Relaxed surfaces of NbTi5C3 (C2/m)

Miller indices refer to the conventional cell with roughly a = 9.9 Å, b = 9.3 Å, c = 5.4 Å, beta = 100.4°. A slab's termination, or an adsorbate's site, needn't be the most stable one. Unless it was free, the lattice is the bulk crystal's, which may come from another functional.

A (100) slab (12 C, 4 Nb and 20 Ti atoms), relaxed in r2SCAN:
36
Lattice="5.3455 0 0 0 9.284 0 0 0 21.977" pbc="T T F"
Nb 1.788 0 7.439
Ti 4.469 1.55 7.469
Ti 1.778 3.093 7.463
Ti 4.468 4.642 7.464
Ti 1.778 6.191 7.463
Ti 4.469 7.734 7.469
C 0.002 3.101 8.547
C 2.679 4.642 8.508
C 0.002 6.183 8.547
C 0.019 0 8.559
C 2.679 1.571 8.552
C 2.679 7.713 8.552
Ti 0.895 1.578 9.745
Ti 3.563 3.117 9.723
Ti 0.899 4.642 9.726
Ti 3.563 6.167 9.723
Ti 0.895 7.706 9.745
Nb 3.588 0 9.789
Ti 0.022 3.064 12.231
Nb 2.674 4.642 12.188
Ti 0.022 6.219 12.231
Ti 0.018 0 12.251
Ti 2.699 1.525 12.254
Ti 2.699 7.759 12.254
C 0.914 1.541 13.429
C 3.583 3.071 13.425
C 0.898 4.642 13.418
C 3.583 6.213 13.425
C 0.914 7.743 13.429
C 3.583 0 13.469
Ti 1.794 0 14.513
Ti 4.484 1.549 14.514
Ti 1.793 3.092 14.508
Nb 4.474 4.642 14.538
Ti 1.793 6.192 14.508
Ti 4.484 7.735 14.514

A (100) slab with H added as an adsorbate (12 C, 1 H, 4 Nb and 20 Ti atoms), relaxed in r2SCAN with the first 18 atoms held:
37
Lattice="5.3455 0 0 0 9.284 0 0 0 21.977" pbc="T T F"
Nb 1.788 0 6.189
Ti 4.469 1.55 6.219
Ti 1.778 3.093 6.213
Ti 4.468 4.642 6.214
Ti 1.778 6.191 6.213
Ti 4.469 7.734 6.219
C 0.019 0 7.309
C 2.679 1.571 7.302
C 0.002 3.101 7.297
C 2.679 4.642 7.258
C 0.002 6.183 7.297
C 2.679 7.713 7.302
Nb 3.588 0 8.539
Ti 0.895 1.578 8.495
Ti 3.563 3.117 8.473
Ti 0.899 4.642 8.476
Ti 3.563 6.167 8.473
Ti 0.895 7.706 8.495
Nb 2.674 4.642 10.939
Ti 0.019 0 10.987
Ti 2.709 1.524 11.018
Ti 0.02 3.066 10.995
Ti 0.02 6.218 10.995
Ti 2.709 7.76 11.018
C 3.583 0 12.211
C 0.918 1.546 12.174
C 3.584 3.077 12.186
C 0.902 4.642 12.178
C 3.584 6.207 12.186
C 0.918 7.738 12.174
Ti 1.748 0 13.27
Ti 4.502 1.507 13.277
Ti 1.805 3.097 13.264
Nb 4.473 4.642 13.297
Ti 1.805 6.187 13.264
Ti 4.502 7.777 13.277
H 0.021 0 14.273

A (100) slab with H added as an adsorbate (12 C, 1 H, 4 Nb and 20 Ti atoms), relaxed in r2SCAN with the first 18 atoms held:
37
Lattice="5.3455 0 0 0 9.284 0 0 0 21.977" pbc="T T F"
Nb 1.788 0 6.189
Ti 4.469 1.55 6.219
Ti 1.778 3.093 6.213
Ti 4.468 4.642 6.214
Ti 1.778 6.191 6.213
Ti 4.469 7.734 6.219
C 0.019 0 7.309
C 2.679 1.571 7.302
C 0.002 3.101 7.297
C 2.679 4.642 7.258
C 0.002 6.183 7.297
C 2.679 7.713 7.302
Nb 3.588 0 8.539
Ti 0.895 1.578 8.495
Ti 3.563 3.117 8.473
Ti 0.899 4.642 8.476
Ti 3.563 6.167 8.473
Ti 0.895 7.706 8.495
Nb 2.682 4.632 10.943
Ti 2.698 1.518 11.011
Ti 0.023 3.054 10.965
Ti 0.017 6.207 10.989
Ti 2.697 7.757 11
Ti 0.016 9.278 11.009
C 0.915 1.527 12.18
C 3.584 3.061 12.166
C 0.9 4.638 12.16
C 3.572 6.226 12.165
C 0.916 7.734 12.185
C 3.582 9.268 12.223
Ti 4.49 1.566 13.27
Ti 1.759 3.087 13.263
Nb 4.479 4.61 13.287
Ti 1.807 6.183 13.257
Ti 4.478 7.724 13.266
Ti 1.805 9.27 13.268
H 0.031 3.073 14.29

A (100) slab with H added as an adsorbate (12 C, 1 H, 4 Nb and 20 Ti atoms), relaxed in r2SCAN with the first 18 atoms held:
37
Lattice="5.3455 0 0 0 9.284 0 0 0 21.977" pbc="T T F"
Nb 1.788 0 6.189
Ti 4.469 1.55 6.219
Ti 1.778 3.093 6.213
Ti 4.468 4.642 6.214
Ti 1.778 6.191 6.213
Ti 4.469 7.734 6.219
C 0.019 0 7.309
C 2.679 1.571 7.302
C 0.002 3.101 7.297
C 2.679 4.642 7.258
C 0.002 6.183 7.297
C 2.679 7.713 7.302
Nb 3.588 0 8.539
Ti 0.895 1.578 8.495
Ti 3.563 3.117 8.473
Ti 0.899 4.642 8.476
Ti 3.563 6.167 8.473
Ti 0.895 7.706 8.495
Nb 2.681 4.642 10.923
Ti 0.018 0 11.003
Ti 2.693 1.522 11.014
Ti 0.019 3.066 10.992
Ti 0.019 6.218 10.992
Ti 2.693 7.762 11.014
C 0.909 4.642 12.145
C 3.584 0 12.227
C 0.909 1.533 12.186
C 3.578 3.064 12.176
C 3.578 6.22 12.176
C 0.909 7.751 12.186
Ti 1.787 0 13.273
Ti 4.494 1.543 13.271
Ti 1.794 3.123 13.263
Nb 4.443 4.642 13.285
Ti 1.794 6.161 13.263
Ti 4.494 7.741 13.271
H 2.657 4.642 14.268

A (100) slab with N added as an adsorbate (12 C, 1 N, 4 Nb and 20 Ti atoms), relaxed in r2SCAN with the first 18 atoms held:
37
Lattice="5.3455 0 0 0 9.284 0 0 0 21.977" pbc="T T F"
Nb 1.788 0 6.189
Ti 4.469 1.55 6.219
Ti 1.778 3.093 6.213
Ti 4.468 4.642 6.214
Ti 1.778 6.191 6.213
Ti 4.469 7.734 6.219
C 0.019 0 7.309
C 2.679 1.571 7.302
C 0.002 3.101 7.297
C 2.679 4.642 7.258
C 0.002 6.183 7.297
C 2.679 7.713 7.302
Nb 3.588 0 8.539
Ti 0.895 1.578 8.495
Ti 3.563 3.117 8.473
Ti 0.899 4.642 8.476
Ti 3.563 6.167 8.473
Ti 0.895 7.706 8.495
Ti 0.029 3.053 10.925
Ti 2.726 1.505 11.032
Nb 2.704 4.616 10.95
Ti 0.016 6.186 10.997
Ti 2.709 7.743 10.99
Ti 0.011 9.258 11.024
C 0.928 1.515 12.151
C 3.603 3.053 12.183
C 0.908 4.616 12.155
C 3.587 6.191 12.18
C 0.92 7.713 12.177
C 3.592 9.256 12.249
Ti 1.68 3.068 13.337
Ti 1.827 6.174 13.255
Ti 4.48 7.699 13.275
Ti 1.809 9.229 13.268
Ti 4.564 1.616 13.361
Nb 4.539 4.498 13.392
N 0.07 3.027 14.429

A (100) slab with N added as an adsorbate (12 C, 1 N, 4 Nb and 20 Ti atoms), relaxed in r2SCAN with the first 18 atoms held:
37
Lattice="5.3455 0 0 0 9.284 0 0 0 21.977" pbc="T T F"
Nb 1.788 0 6.189
Ti 4.469 1.55 6.219
Ti 1.778 3.093 6.213
Ti 4.468 4.642 6.214
Ti 1.778 6.191 6.213
Ti 4.469 7.734 6.219
C 0.019 0 7.309
C 2.679 1.571 7.302
C 0.002 3.101 7.297
C 2.679 4.642 7.258
C 0.002 6.183 7.297
C 2.679 7.713 7.302
Nb 3.588 0 8.539
Ti 0.895 1.578 8.495
Ti 3.563 3.117 8.473
Ti 0.899 4.642 8.476
Ti 3.563 6.167 8.473
Ti 0.895 7.706 8.495
Ti 0.045 0 10.925
Nb 2.689 4.642 10.924
Ti 2.744 1.527 11.035
Ti 0.023 3.063 11.002
Ti 0.023 6.221 11.002
Ti 2.744 7.757 11.035
C 3.606 0 12.208
C 0.937 1.543 12.154
C 3.605 3.068 12.207
C 0.913 4.642 12.162
C 3.605 6.216 12.207
C 0.937 7.741 12.154
Ti 1.682 0 13.333
Ti 1.82 3.11 13.261
Nb 4.491 4.642 13.299
Ti 1.82 6.174 13.261
Ti 4.571 1.422 13.368
Ti 4.571 7.862 13.368
N 0.068 0 14.387

A (100) slab with N added as an adsorbate (12 C, 1 N, 4 Nb and 20 Ti atoms), relaxed in r2SCAN with the first 18 atoms held:
37
Lattice="5.3455 0 0 0 9.284 0 0 0 21.977" pbc="T T F"
Nb 1.788 0 6.189
Ti 4.469 1.55 6.219
Ti 1.778 3.093 6.213
Ti 4.468 4.642 6.214
Ti 1.778 6.191 6.213
Ti 4.469 7.734 6.219
C 0.019 0 7.309
C 2.679 1.571 7.302
C 0.002 3.101 7.297
C 2.679 4.642 7.258
C 0.002 6.183 7.297
C 2.679 7.713 7.302
Nb 3.588 0 8.539
Ti 0.895 1.578 8.495
Ti 3.563 3.117 8.473
Ti 0.899 4.642 8.476
Ti 3.563 6.167 8.473
Ti 0.895 7.706 8.495
Nb 2.696 4.642 10.899
Ti 0.032 0 10.993
Ti 2.691 1.533 11.03
Ti 0.04 3.08 11.004
Ti 0.04 6.204 11.004
Ti 2.691 7.751 11.03
C 3.59 0 12.222
C 0.92 1.543 12.202
C 3.585 3.074 12.174
C 0.907 4.642 12.166
C 3.585 6.21 12.174
C 0.92 7.741 12.202
Ti 1.787 0 13.281
Ti 4.514 1.533 13.269
Ti 4.514 7.751 13.269
Ti 1.823 3.214 13.369
Nb 4.333 4.642 13.377
Ti 1.823 6.07 13.369
N 2.642 4.642 14.432

A (100) slab (12 C, 4 Nb and 20 Ti atoms), relaxed in HSE06+D4 with the first 18 atoms held:
36
Lattice="5.3455 0 0 0 9.284 0 0 0 21.977" pbc="T T F"
Nb 1.788 0 6.189
Ti 4.469 1.55 6.219
Ti 1.778 3.093 6.213
Ti 4.468 4.642 6.214
Ti 1.778 6.191 6.213
Ti 4.469 7.734 6.219
C 0.019 0 7.309
C 2.679 1.571 7.302
C 0.002 3.101 7.297
C 2.679 4.642 7.258
C 0.002 6.183 7.297
C 2.679 7.713 7.302
Nb 3.588 0 8.539
Ti 0.895 1.578 8.495
Ti 3.563 3.117 8.473
Ti 0.899 4.642 8.476
Ti 3.563 6.167 8.473
Ti 0.895 7.706 8.495
Ti 0.02 3.057 10.948
Nb 2.673 4.642 10.902
Ti 0.02 6.227 10.948
Ti 0.009 0 10.972
Ti 2.7 1.519 10.974
Ti 2.7 7.765 10.974
C 0.912 1.542 12.129
C 3.582 3.065 12.119
C 0.896 4.642 12.109
C 3.582 6.219 12.119
C 0.912 7.742 12.129
C 3.577 0 12.182
Ti 1.782 0 13.193
Ti 4.482 1.55 13.198
Ti 1.795 3.096 13.183
Nb 4.469 4.642 13.203
Ti 1.795 6.188 13.183
Ti 4.482 7.734 13.198

A (100) slab with H added as an adsorbate (12 C, 1 H, 4 Nb and 20 Ti atoms), relaxed in HSE06+D4 with the first 18 atoms held:
37
Lattice="5.3455 0 0 0 9.284 0 0 0 21.977" pbc="T T F"
Nb 1.788 0 6.189
Ti 4.469 1.55 6.219
Ti 1.778 3.093 6.213
Ti 4.468 4.642 6.214
Ti 1.778 6.191 6.213
Ti 4.469 7.734 6.219
C 0.019 0 7.309
C 2.679 1.571 7.302
C 0.002 3.101 7.297
C 2.679 4.642 7.258
C 0.002 6.183 7.297
C 2.679 7.713 7.302
Nb 3.588 0 8.539
Ti 0.895 1.578 8.495
Ti 3.563 3.117 8.473
Ti 0.899 4.642 8.476
Ti 3.563 6.167 8.473
Ti 0.895 7.706 8.495
Ti 0.006 0 10.948
Nb 2.664 4.642 10.9
Ti 2.704 1.518 10.984
Ti 0.014 3.062 10.959
Ti 0.014 6.222 10.959
Ti 2.704 7.766 10.984
C 0.909 1.547 12.12
C 3.579 3.071 12.122
C 0.895 4.642 12.122
C 3.579 6.213 12.122
C 0.909 7.737 12.12
C 3.575 0 12.164
Ti 1.731 0 13.194
Ti 4.495 1.509 13.203
Ti 1.805 3.101 13.185
Nb 4.458 4.642 13.212
Ti 1.805 6.183 13.185
Ti 4.495 7.775 13.203
H 0.013 0 14.193

A (100) slab with H added as an adsorbate (12 C, 1 H, 4 Nb and 20 Ti atoms), relaxed in HSE06+D4 with the first 18 atoms held:
37
Lattice="5.3455 0 0 0 9.284 0 0 0 21.977" pbc="T T F"
Nb 1.788 0 6.189
Ti 4.469 1.55 6.219
Ti 1.778 3.093 6.213
Ti 4.468 4.642 6.214
Ti 1.778 6.191 6.213
Ti 4.469 7.734 6.219
C 0.019 0 7.309
C 2.679 1.571 7.302
C 0.002 3.101 7.297
C 2.679 4.642 7.258
C 0.002 6.183 7.297
C 2.679 7.713 7.302
Nb 3.588 0 8.539
Ti 0.895 1.578 8.495
Ti 3.563 3.117 8.473
Ti 0.899 4.642 8.476
Ti 3.563 6.167 8.473
Ti 0.895 7.706 8.495
Nb 2.679 4.642 10.881
Ti 0.012 0 10.969
Ti 2.695 1.513 10.981
Ti 0.021 3.063 10.958
Ti 0.021 6.221 10.958
Ti 2.695 7.771 10.981
C 0.907 1.533 12.131
C 3.578 3.057 12.116
C 0.911 4.642 12.088
C 3.578 6.227 12.116
C 0.907 7.75 12.131
C 3.582 0 12.189
Ti 1.777 0 13.201
Ti 4.493 1.546 13.197
Ti 1.799 3.122 13.181
Nb 4.44 4.642 13.198
Ti 1.799 6.162 13.181
Ti 4.493 7.738 13.197
H 2.658 4.642 14.194

A (100) slab with N added as an adsorbate (12 C, 1 N, 4 Nb and 20 Ti atoms), relaxed in HSE06+D4 with the first 18 atoms held:
37
Lattice="5.3455 0 0 0 9.284 0 0 0 21.977" pbc="T T F"
Nb 1.788 0 6.189
Ti 4.469 1.55 6.219
Ti 1.778 3.093 6.213
Ti 4.468 4.642 6.214
Ti 1.778 6.191 6.213
Ti 4.469 7.734 6.219
C 0.019 0 7.309
C 2.679 1.571 7.302
C 0.002 3.101 7.297
C 2.679 4.642 7.258
C 0.002 6.183 7.297
C 2.679 7.713 7.302
Nb 3.588 0 8.539
Ti 0.895 1.578 8.495
Ti 3.563 3.117 8.473
Ti 0.899 4.642 8.476
Ti 3.563 6.167 8.473
Ti 0.895 7.706 8.495
Ti 0.016 3.048 10.877
Nb 2.702 4.615 10.91
Ti 2.724 1.49 10.998
Ti 0.005 6.185 10.965
Ti 2.711 7.741 10.955
Ti 5.344 9.244 10.988
C 0.924 1.512 12.079
C 3.6 3.041 12.121
C 0.899 4.613 12.087
C 3.586 6.19 12.133
C 0.914 7.701 12.115
C 3.577 9.248 12.212
Ti 1.823 6.162 13.179
Ti 4.477 7.7 13.212
Ti 1.786 9.213 13.195
Ti 4.57 1.613 13.282
Ti 1.668 3.074 13.254
Nb 4.53 4.483 13.314
N 0.074 3.017 14.332

A (100) slab with N added as an adsorbate (12 C, 1 N, 4 Nb and 20 Ti atoms), relaxed in HSE06+D4 with the first 18 atoms held:
37
Lattice="5.3455 0 0 0 9.284 0 0 0 21.977" pbc="T T F"
Nb 1.788 0 6.189
Ti 4.469 1.55 6.219
Ti 1.778 3.093 6.213
Ti 4.468 4.642 6.214
Ti 1.778 6.191 6.213
Ti 4.469 7.734 6.219
C 0.019 0 7.309
C 2.679 1.571 7.302
C 0.002 3.101 7.297
C 2.679 4.642 7.258
C 0.002 6.183 7.297
C 2.679 7.713 7.302
Nb 3.588 0 8.539
Ti 0.895 1.578 8.495
Ti 3.563 3.117 8.473
Ti 0.899 4.642 8.476
Ti 3.563 6.167 8.473
Ti 0.895 7.706 8.495
Ti 0.034 0 10.874
Nb 2.691 4.642 10.887
Ti 2.749 1.529 11.001
Ti 0.019 3.064 10.966
Ti 0.019 6.22 10.966
Ti 2.749 7.755 11.001
C 0.935 1.544 12.091
C 0.907 4.642 12.1
C 0.935 7.74 12.091
C 3.602 0 12.155
C 3.603 3.061 12.157
C 3.603 6.223 12.157
Ti 1.67 0 13.247
Ti 1.815 3.122 13.184
Nb 4.485 4.642 13.223
Ti 1.815 6.162 13.184
Ti 4.574 1.418 13.292
Ti 4.574 7.866 13.292
N 0.072 0 14.295
